Relaxed crystal structures

MgCd2S3 (Cmc21), relaxed in r2SCAN:
{"group": "Cmc2_1", "cell": {"a": 12.341, "b": 7.125, "c": 6.669}, "sites": [["Mg", "4a", 0, 0.1645, 0], ["Cd", "8b", 0.1652, 0.3313, 0.4989], ["S", "4a", 0, 0.1559, 0.3675], ["S", "8b", 0.1617, 0.3289, 0.8817]]}

CdGaAsS (R3m), relaxed in r2SCAN:
{"group": "R3m", "cell": {"a": 4.05, "c": 20.212}, "sites": [["Cd", "3a", 0, 0, 0], ["Ga", "3a", 0, 0, 0.4996], ["As", "3a", 0, 0, 0.8709], ["S", "3a", 0, 0, 0.3844]]}

CdGaAsS (Pmm2), relaxed in r2SCAN:
{"group": "Pmm2", "cell": {"a": 4.033, "b": 4.104, "c": 5.837}, "sites": [["Cd", "1a", 0, 0, 0], ["As", "1b", 0, 0.5, 0.268], ["Ga", "1d", 0.5, 0.5, 0.491], ["S", "1c", 0.5, 0, 0.7208]]}

AgCd2AlSe4 (I-42m), relaxed in r2SCAN:
{"group": "I-42m", "cell": {"a": 6.076, "c": 11.568}, "sites": [["Ag", "2a", 0, 0, 0], ["Cd", "4d", 0, 0.5, 0.25], ["Al", "2b", 0, 0, 0.5], ["Se", "8i", 0.231, 0.231, 0.3836]]}

AgCd2AlSe4 (Pmn21), relaxed in r2SCAN:
{"group": "Pmn2_1", "cell": {"a": 8.519, "b": 7.24, "c": 6.935}, "sites": [["Cd", "4b", 0.2531, 0.3263, 0], ["Ag", "2a", 0, 0.8443, -0.0036], ["Al", "2a", 0, 0.1767, 0.4957], ["Se", "4b", 0.2347, 0.3238, 0.3828], ["Se", "2a", 0, 0.8646, 0.3797], ["Se", "2a", 0, 0.1804, 0.8409]]}
